Relaxed structures from a DFT study of atomic Cl adsorbed on Ni/Si-terminated NiSi(010) (axes b < a < c)

They can include metastable forms and reference structures, such as a clean host or a free molecule. Learned potentials proposed many of the starting structures, and made any amorphous part.

A slab (ClNi40Si40), relaxed in rev-vdW-DF2 with the first 32 atoms held:
81
Lattice="11.2008 0 0 -5.6004 10.3126 0 0 0 22.5" pbc="T T F"
Ni 1.742 0.04 6
Ni 7.342 0.04 6
Si -0.473 0.931 6
Si 5.128 0.931 6
Ni 1.058 2.618 6
Ni 6.659 2.618 6
Si 3.273 3.509 6
Si 8.873 3.509 6
Ni 1.742 5.196 6
Ni 7.343 5.196 6
Si -0.473 6.087 6
Si 5.128 6.087 6
Ni 1.058 7.774 6
Ni 6.659 7.774 6
Si -2.328 8.666 6
Si 3.273 8.666 6
Si 2.328 1.647 7.682
Si 7.928 1.647 7.682
Ni -1.058 2.538 7.682
Ni 4.542 2.538 7.682
Si 0.473 4.225 7.682
Si 6.073 4.225 7.682
Ni -1.742 5.117 7.682
Ni 3.858 5.117 7.682
Si -3.273 6.803 7.682
Si 2.328 6.803 7.682
Ni -1.058 7.695 7.682
Ni 4.542 7.695 7.682
Si 0.473 9.382 7.682
Si 6.073 9.382 7.682
Ni -1.742 10.273 7.682
Ni 3.858 10.273 7.682
Ni 1.759 0.044 9.342
Ni 7.342 0.051 9.347
Si -0.455 0.941 9.341
Si 5.138 0.934 9.34
Si 3.25 3.514 9.343
Si 5.161 6.096 9.331
Si 3.261 8.684 9.334
Ni 1.05 2.635 9.358
Ni 6.658 2.63 9.352
Si 8.873 3.522 9.358
Ni 1.725 5.207 9.392
Ni 7.357 5.206 9.363
Si -0.488 6.104 9.371
Ni 1.045 7.785 9.367
Ni 6.676 7.788 9.358
Si -2.313 8.652 9.377
Si 2.332 1.635 11.03
Si 7.921 1.622 11.033
Ni -1.083 2.537 11.034
Ni 4.521 2.529 11
Si 6.043 4.217 11.024
Ni 3.885 5.125 10.979
Si 2.39 6.836 11.004
Ni 4.554 7.719 10.972
Si 0.451 9.378 11.033
Si 6.079 9.403 11.023
Ni -1.733 10.278 11.014
Ni 3.887 10.288 11.005
Si 0.436 4.216 11.065
Ni -1.724 5.129 11.077
Si -3.276 6.796 11.069
Ni -1.086 7.687 11.131
Ni 1.792 5.251 12.487
Ni 1.137 7.833 12.544
Ni 7.345 0.048 12.568
Ni 1.722 0.094 12.596
Ni 1.075 2.649 12.573
Ni 6.615 2.628 12.561
Si 3.207 3.492 12.638
Si 8.715 3.476 12.605
Ni 7.28 5.222 12.572
Si 5.163 6.091 12.647
Ni 6.625 7.833 12.577
Si -0.409 0.92 12.675
Si 5.192 0.881 12.672
Si -0.334 6.103 12.723
Si -2.442 8.687 12.684
Si 3.272 8.659 12.677
Cl -1.092 5.876 14.687

A slab (ClNi40Si40), relaxed in rev-vdW-DF2 with the first 32 atoms held:
81
Lattice="11.2008 0 0 -5.6004 10.3126 0 0 0 22.5" pbc="T T F"
Ni 1.742 0.04 6
Ni 7.342 0.04 6
Si -0.473 0.931 6
Si 5.128 0.931 6
Ni 1.058 2.618 6
Ni 6.659 2.618 6
Si 3.273 3.509 6
Si 8.873 3.509 6
Ni 1.742 5.196 6
Ni 7.343 5.196 6
Si -0.473 6.087 6
Si 5.128 6.087 6
Ni 1.058 7.774 6
Ni 6.659 7.774 6
Si -2.328 8.666 6
Si 3.273 8.666 6
Si 2.328 1.647 7.682
Si 7.928 1.647 7.682
Ni -1.058 2.538 7.682
Ni 4.542 2.538 7.682
Si 0.473 4.225 7.682
Si 6.073 4.225 7.682
Ni -1.742 5.117 7.682
Ni 3.858 5.117 7.682
Si -3.273 6.803 7.682
Si 2.328 6.803 7.682
Ni -1.058 7.695 7.682
Ni 4.542 7.695 7.682
Si 0.473 9.382 7.682
Si 6.073 9.382 7.682
Ni -1.742 10.273 7.682
Ni 3.858 10.273 7.682
Si -0.438 0.919 9.317
Ni 1.07 2.63 9.336
Ni 6.65 2.634 9.345
Si 8.844 3.529 9.323
Ni 7.346 5.212 9.35
Si 3.235 8.684 9.322
Ni 1.759 0.043 9.353
Ni 7.327 0.064 9.377
Si 5.124 0.947 9.358
Si 3.275 3.519 9.354
Ni 1.745 5.206 9.359
Si -0.485 6.103 9.366
Si 5.144 6.07 9.355
Ni 1.048 7.784 9.367
Ni 6.666 7.774 9.379
Si -2.324 8.668 9.364
Ni -1.052 2.537 10.9
Ni 4.534 7.725 10.945
Si 2.306 1.641 11.05
Si 0.458 4.223 11.014
Ni -1.748 5.117 11.046
Si 2.36 6.789 11.037
Si 6.05 9.41 11.019
Ni 3.866 10.302 10.991
Si 7.93 1.696 11.059
Ni 4.527 2.541 11.052
Si 6.114 4.186 11.06
Ni 3.901 5.097 11.071
Si -3.297 6.758 11.101
Ni -1.096 7.702 11.068
Si 0.465 9.364 11.06
Ni -1.727 10.297 11.051
Ni 1.678 0.096 12.593
Ni 7.385 0.071 12.563
Si 5.274 0.937 12.639
Ni 0.991 2.658 12.577
Ni 1.729 5.223 12.564
Si 5.182 6.15 12.62
Ni 1.088 7.79 12.573
Ni 6.617 7.845 12.571
Si 3.227 8.634 12.642
Si -0.476 0.927 12.675
Si 8.991 3.435 12.678
Si 3.13 3.466 12.656
Ni 7.353 5.173 12.702
Si -0.388 6.061 12.668
Si -2.457 8.684 12.658
Ni 6.764 2.668 12.751
Cl 6.348 4.083 14.519
